Relaxed structures from a DFT study of a Ga vacancy near the interface of Al2O3 on GaN(0001)

They can include metastable forms and reference structures, such as a clean host or a free molecule. Learned potentials proposed many of the starting structures, and made any amorphous part.

A periodic cell (Al104Ga149H8N150O158, charge +2, net moment 1 μB), relaxed in HSE06:
569
Lattice="11.037 11.47 0 -11.92 11.47 0 -0.3313 -0.3754 23.6772" pbc="T T T"
N 0.353 21.56 0.045
N 2.512 4.02 0.107
N -3.601 5.516 0.076
N 0.801 10.114 0.052
N -3.186 13.934 0.122
N 8.302 13.935 0.125
N 2.09 15.496 0.059
N -0.97 16.266 0.12
N -4.071 16.974 0.054
N 0.334 1.693 0.206
N -0.523 4.8 0.162
N 4.726 6.279 0.197
N -4.496 8.567 0.183
N 6.953 8.559 0.163
N -7.567 9.373 0.194
N 3.892 9.369 0.21
N -5.381 11.649 0.25
N 6.096 11.648 0.239
N -0.104 13.176 0.196
N 4.315 17.751 0.186
N 1.665 7.085 0.312
N -1.411 7.848 0.333
N -2.314 10.896 0.309
N 9.152 10.893 0.285
N 1.244 18.545 0.257
N -1.883 19.308 0.296
Ga -8.934 10.63 0.744
Ga 2.547 10.656 0.743
Ga -6.766 12.958 0.677
Ga 4.727 12.971 0.664
Ga -9.765 13.668 0.71
Ga 1.722 13.693 0.681
Ga -4.577 15.215 0.676
Ga 6.921 15.221 0.678
Ga 3.872 15.953 0.745
Ga -1.003 3.01 0.779
Ga 4.304 4.475 0.764
Ga 1.221 5.259 0.837
Ga -1.893 6.022 0.834
Ga -4.917 6.761 0.786
Ga 3.465 7.584 0.849
Ga -5.806 9.833 0.836
Ga 5.664 9.836 0.828
Ga -0.501 11.362 0.804
Ga -1.45 14.497 0.763
Ga 0.782 16.725 0.787
Ga -2.352 17.481 0.799
Ga -5.377 18.227 0.78
Ga 3.039 19.055 0.823
Ga -0.106 19.831 0.834
Ga -0.956 22.806 0.798
Ga 0.351 8.413 0.865
Ga -2.778 9.09 0.914
Ga 8.678 9.089 0.884
Ga -3.621 12.21 0.857
Ga 7.859 12.204 0.851
N 2.107 2.214 2.688
N -0.977 2.972 2.735
N 4.292 4.499 2.733
N 6.496 6.794 2.748
N -8.933 10.626 2.715
N 2.545 10.664 2.72
N -6.734 12.915 2.675
N 4.757 12.936 2.658
N 1.676 13.707 2.656
N -1.427 14.467 2.715
N -4.535 15.205 2.682
N 6.971 15.218 2.688
N 3.873 15.979 2.713
N 0.78 16.751 2.735
N -0.97 22.843 2.744
N 1.216 5.306 2.809
N -1.835 6.053 2.817
N -4.933 6.8 2.751
N 3.382 7.573 2.818
N 0.377 8.437 2.837
N 8.706 9.094 2.811
N -5.807 9.854 2.78
N 5.63 9.861 2.77
N -0.511 11.413 2.756
N -3.622 12.165 2.788
N 7.843 12.164 2.781
N -2.327 17.497 2.754
N 2.999 19.044 2.762
N -0.096 19.806 2.771
N -2.704 9.08 2.87
Ga -8.488 12.409 3.345
Ga 3.004 12.458 3.321
Ga -0.081 13.222 3.337
Ga -6.287 14.69 3.336
Ga 5.207 14.707 3.326
Ga 2.11 15.479 3.348
Ga 0.352 1.688 3.364
Ga 2.542 3.983 3.371
Ga -0.543 4.73 3.406
Ga -3.629 5.513 3.367
Ga 4.732 6.28 3.373
Ga 1.604 7.099 3.426
Ga -1.338 7.824 3.419
Ga -4.496 8.571 3.419
Ga 6.941 8.574 3.406
Ga -7.599 9.363 3.374
Ga 3.854 9.379 3.364
Ga -2.281 10.903 3.39
Ga 9.175 10.882 3.4
Ga -5.406 11.661 3.369
Ga 6.061 11.664 3.361
Ga -3.196 13.97 3.363
Ga 8.281 13.95 3.375
Ga -0.986 16.244 3.378
Ga -4.098 16.978 3.359
Ga 4.327 17.759 3.358
Ga 1.229 18.527 3.389
Ga -1.872 19.281 3.388
Ga 0.356 21.582 3.402
Ga 0.825 10.224 3.495
N 0.348 1.667 5.324
N 2.516 3.994 5.334
N -3.604 5.526 5.324
N -6.697 6.305 5.315
N 4.649 6.318 5.332
N -7.577 9.355 5.327
N 3.772 9.376 5.317
N -2.21 10.867 5.339
N 9.174 10.87 5.349
N -5.371 11.647 5.32
N 6.054 11.645 5.312
N -8.489 12.404 5.306
N 2.98 12.447 5.28
N -0.083 13.205 5.295
N -3.18 13.943 5.321
N 8.283 13.919 5.334
N -6.293 14.7 5.3
N 5.205 14.706 5.291
N 2.103 15.486 5.309
N -0.99 16.235 5.334
N -4.112 16.995 5.315
N 1.225 18.522 5.339
N -1.875 19.28 5.34
N 0.351 21.567 5.347
N -0.555 4.68 5.358
N -4.405 8.577 5.367
N 6.92 8.59 5.35
N 1.321 7.147 5.537
N -1.063 7.749 5.535
Ga 4.295 4.496 5.941
Ga 2.439 10.683 5.877
Ga -0.431 11.405 5.906
Ga 4.744 12.926 5.94
Ga 3.879 15.985 5.923
Ga 2.1 2.175 5.984
Ga -0.988 2.89 5.997
Ga 1.162 5.16 6.043
Ga -1.859 5.913 6.015
Ga -4.932 6.797 5.964
Ga 6.482 6.801 5.952
Ga -8.042 7.569 5.952
Ga 3.359 7.625 5.995
Ga -2.646 9.121 6.019
Ga 8.72 9.084 5.975
Ga -5.805 9.863 5.959
Ga 5.592 9.877 5.955
Ga -8.923 10.618 5.975
Ga 7.829 12.127 5.966
Ga -3.602 12.155 5.954
Ga -6.725 12.91 5.95
Ga 1.669 13.715 5.953
Ga -1.418 14.452 5.969
Ga -4.525 15.208 5.951
Ga 6.961 15.194 5.959
Ga 0.774 16.746 5.981
Ga -2.334 17.499 5.963
Ga -0.106 19.786 5.987
Ga -0.974 22.827 5.999
N 0.227 7.845 6.146
N 0.292 8.105 7.542
N 2.498 10.603 7.837
N 2.09 2.168 7.941
N -4.08 3.713 7.906
N 4.299 4.493 7.878
N -1.892 5.951 7.933
N -4.937 6.8 7.901
N 6.516 6.802 7.892
N -8.055 7.564 7.899
N 3.398 7.556 7.905
N -2.701 9.07 7.929
N 8.742 9.074 7.923
N -5.836 9.868 7.899
N 5.6 9.868 7.896
N -8.947 10.611 7.921
N -0.506 11.345 7.866
N -3.613 12.126 7.899
N 7.83 12.113 7.919
N -6.743 12.905 7.894
N 4.717 12.904 7.884
N 1.649 13.668 7.911
N -1.406 14.412 7.925
N -4.513 15.199 7.898
N 3.868 15.974 7.865
N -2.328 17.479 7.912
N -0.105 19.769 7.939
N -0.974 2.907 7.953
N 1.194 5.189 7.978
N -12.005 11.349 7.953
N 0.766 16.724 7.95
Ga -6.72 6.291 8.492
Ga 4.762 6.275 8.495
Ga 1.682 6.969 8.526
Ga -1.468 7.719 8.538
Ga -4.512 8.601 8.52
Ga 6.957 8.606 8.516
Ga -7.614 9.352 8.536
Ga 3.842 9.358 8.52
Ga 0.789 10.102 8.521
Ga -5.401 11.661 8.547
Ga 2.966 12.395 8.547
Ga -3.185 13.917 8.535
Ga -6.286 14.687 8.507
Ga 5.172 14.686 8.508
Ga 2.122 15.451 8.532
Ga 0.344 1.631 8.648
Ga -2.76 2.418 8.552
Ga 2.578 3.925 8.566
Ga -0.597 4.682 8.618
Ga -3.673 5.49 8.578
Ga -10.691 10.063 8.618
Ga -2.278 10.876 8.556
Ga 9.182 10.857 8.585
Ga 6.049 11.658 8.561
Ga -8.495 12.375 8.589
Ga -0.096 13.138 8.593
Ga -1.023 16.214 8.575
Ga -4.088 16.989 8.557
Ga 1.229 18.518 8.574
Ga -1.867 19.246 8.584
N -6.701 6.309 10.411
N 4.766 6.302 10.409
N -4.487 8.655 10.442
N 6.967 8.66 10.444
N 3.831 9.358 10.448
N -6.293 14.711 10.428
N 5.173 14.705 10.433
N -2.749 2.433 10.483
N 2.594 3.955 10.513
N -3.678 5.515 10.528
N 1.67 7.011 10.488
N -1.4 7.731 10.474
N -7.622 9.368 10.472
N 0.781 9.964 10.469
N -2.255 10.871 10.487
N 9.206 10.87 10.53
N -5.422 11.708 10.487
N 6.017 11.709 10.507
N -8.522 12.38 10.541
N 2.938 12.369 10.498
N -3.181 13.915 10.467
N 2.153 15.435 10.487
N -1.05 16.202 10.547
N -4.118 16.994 10.517
N -1.861 19.21 10.533
N 0.342 1.612 10.64
N -0.615 4.715 10.568
N -10.679 10 10.579
N -0.108 13.081 10.579
N 1.255 18.486 10.555
Ga 1.214 5.191 10.999
Ga 0.777 16.675 11.002
Ga -4.1 3.694 11.053
Ga 4.373 4.537 11.08
Ga -4.977 6.862 11.079
Ga 6.5 6.861 11.072
Ga -7.991 7.584 11.08
Ga 3.475 7.571 11.063
Ga -2.702 9.097 11.062
Ga 8.76 9.092 11.095
Ga -5.848 9.919 11.062
Ga 5.609 9.911 11.066
Ga -1.447 14.388 11.136
Ga -4.532 15.177 11.05
Ga 3.926 16.018 11.074
Ga 2.121 2.189 11.223
Ga -1.015 2.893 11.165
Ga 0.327 8.207 11.228
Ga -8.943 10.595 11.215
Ga 2.521 10.588 11.17
Ga -3.634 12.132 11.159
Ga 7.821 12.118 11.178
Ga -6.767 12.972 11.16
Ga 4.671 12.98 11.172
Ga 1.667 13.668 11.154
Ga -1.954 5.998 11.269
Ga -11.995 11.24 11.31
Ga -0.512 11.25 11.25
Ga -2.394 17.482 11.276
Ga -0.111 19.688 11.253
H -3.558 12.061 12.696
H 7.837 12.072 12.716
O 1.1 5.034 12.827
O -4.891 7.405 12.83
O 6.568 7.386 12.829
O 0.663 16.475 12.831
O -7.577 7.531 12.875
O 3.857 7.489 12.864
O -2.378 8.945 12.882
O -6.152 10.028 12.87
O 5.279 9.992 12.87
O -7.103 13.361 12.935
O 4.264 13.445 12.947
O -4.603 14.817 12.867
O 6.862 14.813 12.868
O -7.162 16.223 12.921
O 4.34 16.256 12.914
O -2.855 20.411 12.918
O -0.227 10.688 13.034
O 2.533 10.811 13.04
O 1.394 13.882 12.984
O 1.837 2.466 13.054
O -1.091 3 13.087
O -2.441 6.139 13.119
O 0.238 7.84 13.119
O -8.933 10.819 13.095
O -1.511 14.463 13.072
O -2.892 17.595 13.133
O -0.223 19.287 13.148
O -0.692 22.145 13.103
Al -3.329 7.681 13.652
Al -6.324 14.746 13.747
Al -3.794 19.13 13.668
Al 0.503 3.594 13.794
Al -6.177 8.424 13.806
Al 5.273 8.386 13.803
Al 5.167 14.779 13.752
Al 0.106 15.02 13.772
Al -2.768 2.896 13.903
Al 4.024 6.061 13.908
Al 0.843 6.377 13.934
Al -7.322 10.944 13.943
Al -3.187 14.382 13.882
Al 3.623 17.567 13.897
Al 0.414 17.83 13.933
Al 4.116 10.901 13.961
Al -0.901 9.202 14.051
Al -1.359 20.637 14.079
Al -10.352 11.07 14.327
Al 1.126 11.126 14.272
Al 2.489 13.821 14.409
Al -9.103 13.846 14.552
O -3.255 12.81 14.744
O 8.236 12.787 14.745
O 2.02 17.656 14.729
O -0.283 5.231 14.816
O 2.427 6.193 14.758
O -4.489 8.64 14.836
O 6.949 8.625 14.844
O -0.704 16.711 14.847
Al -2.136 5.745 14.909
Al -2.563 17.212 14.915
O 5.075 6.865 15.043
O 4.226 9.419 14.975
O -7.203 9.459 14.972
O 5.12 11.938 14.986
O -6.364 11.955 15.023
O -7.811 15.031 14.999
O 3.717 15.03 14.99
O -6.388 6.894 15.061
O -1.816 7.634 15.082
O 2.664 12.159 15.14
O -2.3 19.094 15.102
O 0.443 0.735 15.203
O -2.497 4.03 15.177
O 0.705 9.61 15.2
O 9.437 10.232 15.208
O -2.019 10.272 15.184
O -8.845 12.189 15.211
O 0.002 12.236 15.173
O 6.253 14.437 15.209
O -5.266 14.455 15.224
O -2.955 15.507 15.168
O 0.252 21.013 15.231
O 0.998 14.568 15.29
O 1.332 3.124 15.368
Al -1.753 12.002 15.366
Al 9.719 11.95 15.373
O -3.947 5.953 15.646
Al 6.606 12.63 15.582
Al -4.878 12.656 15.592
O -4.39 17.428 15.673
Al 7.953 9.639 15.926
Al -3.488 9.653 15.922
Al -4.957 7.345 16.116
Al 6.485 7.328 16.119
Al -4.009 4.228 16.284
Al -4.46 15.705 16.279
Al 2.416 6.484 16.51
Al -7.395 12.315 16.507
Al 4.09 12.306 16.488
Al 2.047 17.99 16.465
Al 0.623 1.952 16.649
Al -0.164 5.05 16.625
O -4.194 11.1 16.551
O 7.269 11.095 16.553
Al 0.237 13.503 16.613
Al -0.547 16.644 16.646
Al -7.369 9.19 16.661
Al 4.057 9.155 16.665
Al -7.577 15.422 16.725
Al 3.891 15.416 16.715
O -1.146 1.438 16.837
O -8.812 8.219 16.837
O 2.57 8.215 16.84
O -1.559 13.028 16.79
O 0.331 18.153 16.789
O -1.748 5.827 16.944
O 0.744 6.477 16.896
Al 0.976 9.113 16.871
Al 0.51 20.38 16.87
Al -1.843 7.61 17.015
O -2.162 17.314 16.967
Al -2.35 19.089 17.034
O -3.483 8.288 17.061
O 7.933 8.286 17.082
O -5.745 12.915 17.21
O 5.722 12.903 17.19
O 5.305 8.044 17.348
O -8.098 13.828 17.288
O 3.382 13.819 17.282
O 3.228 5.207 17.413
O -6.111 8.085 17.356
O -0.706 8.913 17.422
O -6.003 15.987 17.367
O 5.474 15.984 17.35
O 2.766 16.677 17.393
O -1.195 20.364 17.444
O -0.028 3.547 17.52
O -7.472 10.769 17.482
O 3.982 10.755 17.456
O -0.286 15.132 17.482
O -2.97 3.827 17.771
O -3.407 15.307 17.763
Al -1.902 2.468 18.022
Al -2.398 13.92 18.019
Al -4.769 11.817 18.07
Al 6.718 11.837 18.073
O -10.394 12.859 18.128
O 1.073 12.89 18.121
O -9.95 9.795 18.453
O 1.548 9.866 18.464
Al -2.413 5.365 18.693
O -3.411 12.633 18.743
Al -2.861 16.831 18.708
O 8.063 12.661 18.751
O -1.773 7.22 18.985
Al -8.658 13.779 18.961
Al 2.879 13.796 18.976
O -2.253 18.673 19.017
Al -6.394 7.696 19.064
Al 5.058 7.682 19.067
Al -1.194 9.325 19.101
Al -1.642 20.798 19.118
O 5.91 10.802 19.249
Al -10.379 11.411 19.182
Al 1.097 11.466 19.195
Al -6.044 16.108 19.191
Al 5.457 16.117 19.174
O -5.555 10.796 19.268
O -0.626 11.044 19.297
O -1.071 22.504 19.308
Al 0.297 3.482 19.402
O 2.118 3.681 19.359
Al 2.921 5.32 19.382
O -6.823 6.023 19.393
O 4.638 6.015 19.425
O -7.727 8.818 19.448
O 3.735 8.822 19.425
O -2.779 10.121 19.394
O 8.685 10.127 19.39
Al -7.375 10.656 19.377
Al 4.094 10.655 19.357
Al -0.109 14.958 19.352
O 1.726 15.152 19.393
O -1.212 16.434 19.448
Al 2.493 16.807 19.372
O 1.21 18.111 19.433
O -0.919 2.206 19.513
O -0.777 4.97 19.463
O 1.668 6.652 19.466
O -1.356 13.697 19.458
Al 1.933 8.457 19.65
O -8.532 12.063 19.609
O 2.957 12.077 19.604
O -3.942 5.213 19.707
Al -2.045 11.991 19.691
Al 9.421 11.983 19.688
O -7.135 14.752 19.68
O 4.388 14.754 19.673
O -4.399 16.661 19.713
Al 1.496 19.913 19.653
Al -0.201 6.675 19.82
Al -0.664 18.143 19.833
Al -4.352 9.693 19.892
Al 7.108 9.694 19.878
O -4.978 8.106 19.963
O 6.474 8.109 19.952
O 0.103 8.518 20.081
O -0.346 19.969 20.095
O -10.337 11.167 21.133
O 1.139 11.201 21.137
O 0.527 3.638 21.335
O 3.035 5.14 21.318
O -7.5 10.629 21.339
O 3.972 10.622 21.333
O 0.093 15.102 21.302
O 2.616 16.636 21.302
O -2.593 12.116 21.423
O 8.878 12.108 21.423
O -5.2 13.578 21.362
O 6.299 13.581 21.362
O -9.442 8.636 21.476
O 2.026 8.658 21.478
O -2.512 3.874 21.611
O -0.693 6.332 21.575
O 7.235 9.759 21.649
O -8.533 13.758 21.568
O 2.981 13.766 21.552
Al -6.699 14.425 21.552
Al 4.808 14.432 21.555
O -2.967 15.331 21.593
O -6.133 16.252 21.558
O 5.373 16.262 21.556
O -1.156 17.788 21.565
Al -3.87 5.143 21.651
O -4.224 9.765 21.662
Al -8.767 11.925 21.673
Al 2.728 11.937 21.667
Al -4.334 16.602 21.652
O -3.916 18.391 21.736
O -3.444 6.931 21.754
O 4.814 7.647 21.765
O -6.635 7.652 21.769
O -1.435 9.273 21.783
Al 0.476 9.609 21.766
Al 1.801 15.13 21.831
O -1.896 20.733 21.761
Al 0.032 21.054 21.77
Al 2.226 3.65 21.883
Al -0.87 4.537 21.943
Al -4.838 8.078 21.91
Al 6.618 8.073 21.895
Al -3.587 13.615 21.913
Al 7.911 13.614 21.912
Al -1.317 15.989 21.908
Al 4.462 5.902 22.003
Al -7.817 9.007 22.008
Al 3.65 9.009 22.02
Al 4.045 17.38 22.002
Al 8.762 10.48 22.14
Al -2.307 18.999 22.146
Al -1.838 7.538 22.173
Al -2.703 10.488 22.157
H -0.02 1.298 22.865
H -5.679 11.24 22.908
H 5.804 11.235 22.897
H -0.464 12.776 22.855
H 0.914 18.205 22.916
H 1.318 6.739 22.97
N -8.834 11.988 23.662
N 2.656 12.001 23.652
N -6.673 14.343 23.67
N 4.828 14.353 23.662
